Relaxed point defects in Ta2N6Sr7Pb2 (C2)

Each is one defect in a periodic cell, named by the atoms that it adds and removes. Nearby atoms may have rearranged, and its site needn't be the most stable one. Unless it was free, the lattice is the bulk crystal's, which may come from another functional.

One N vacancy (N23Pb8Sr28Ta8), relaxed in r2SCAN+rVV10:
67
Lattice="9.6293 2.8626 6.7546 11.0089 2.8626 -6.7216 11.6987 14.3131 -13.4597" pbc="T T T"
Sr 17.931 15.847 -15.99
Sr 28.226 18.668 -15.994
N 18.066 13.233 -15.787
Pb 21.318 16.019 -15.671
Sr 24.288 15.745 -14.182
Ta 17.834 12.9 -13.901
N 17.475 10.981 -13.694
N 26.504 16.736 -13.267
N 16.203 13.826 -13.237
N 19.387 13.265 -12.816
Sr 19.654 15.84 -12.676
Sr 30.031 18.747 -12.697
Pb 22.688 16.05 -11.263
Pb 12.373 13.112 -11.244
N 15.608 10.359 -11.133
Sr 15.759 12.961 -10.916
Sr 26.088 15.825 -10.911
Sr 19.615 13.056 -10.257
Sr 13.366 10.212 -9.958
Sr 23.678 13.164 -9.959
Sr 17.222 10.091 -9.254
N 17.395 13.198 -9.051
Pb 20.625 15.955 -8.972
Pb 20.619 10.216 -8.918
Sr 13.301 7.301 -7.482
Sr 23.634 15.871 -7.47
N 13.578 10.35 -7.377
N 23.923 13.204 -7.368
Ta 17.14 12.896 -7.174
Ta 17.133 7.158 -7.149
N 16.739 10.985 -6.952
Sr 10.993 4.517 -6.762
Sr 10.952 10.206 -6.752
Sr 21.274 13.115 -6.724
N 15.509 8.09 -6.489
Ta 15.135 10.009 -6.29
Ta 25.49 12.91 -6.264
N 8.399 4.701 -6.12
N 18.682 13.266 -6.084
Sr 8.672 7.297 -5.998
N 18.665 7.571 -6.049
Sr 18.936 10.197 -5.924
Pb 11.669 7.434 -4.494
Pb 21.991 10.234 -4.531
N 14.905 4.617 -4.405
N 14.902 10.364 -4.411
Sr 4.74 4.407 -4.197
Sr 15.068 7.23 -4.167
Sr 8.592 4.52 -3.558
Sr 18.912 7.379 -3.496
Sr 18.912 13.14 -3.512
Sr 12.682 4.525 -3.294
Sr 16.52 10.108 -2.533
N 6.369 4.611 -2.314
N 16.693 7.509 -2.304
Pb 19.927 10.28 -2.238
Sr 12.608 7.537 -0.769
N 2.581 1.818 -0.647
Ta 16.471 7.186 -0.422
N 5.768 2.373 -0.211
N 16.124 5.246 -0.198
Sr 10.09 4.526 0.029
N 14.862 8.134 0.255
Ta 4.134 1.435 0.428
Ta 14.602 4.304 0.527
N 14.242 4.642 2.34
Sr 12 4.537 3.546
